Relaxed crystal structures

VIr2Al8 (Immm), relaxed in r2SCAN:
{"group": "Immm", "cell": {"a": 3.96, "b": 7.454, "c": 11.105}, "sites": [["V", "2a", 0, 0, 0], ["Ir", "4i", 0, 0, 0.3001], ["Al", "4h", 0, 0.1901, 0.5], ["Al", "4j", 0.5, 0, 0.152], ["Al", "8l", 0, 0.2761, 0.1584]]}

V6IrAl (Pm-3), relaxed in r2SCAN:
{"group": "Pm-3", "cell": {"a": 4.76}, "sites": [["V", "6f", 0.2476, 0, 0.5], ["Ir", "1a", 0, 0, 0], ["Al", "1b", 0.5, 0.5, 0.5]]}

HfVIr (Imma), relaxed in r2SCAN:
{"group": "Imma", "cell": {"a": 4.94, "b": 5.419, "c": 7.207}, "sites": [["Hf", "4e", 0, 0.25, 0.6221], ["V", "4c", 0.25, 0.25, 0.25], ["Ir", "4a", 0, 0, 0]]}

HfVIr (Cmcm), relaxed in r2SCAN:
{"group": "Cmcm", "cell": {"a": 5.402, "b": 8.693, "c": 8.249}, "sites": [["Hf", "8f", 0, 0.332, 0.0626], ["V", "4a", 0, 0, 0], ["V", "4c", 0, 0.8263, 0.25], ["Ir", "8g", 0.7463, 0.0836, 0.25]]}
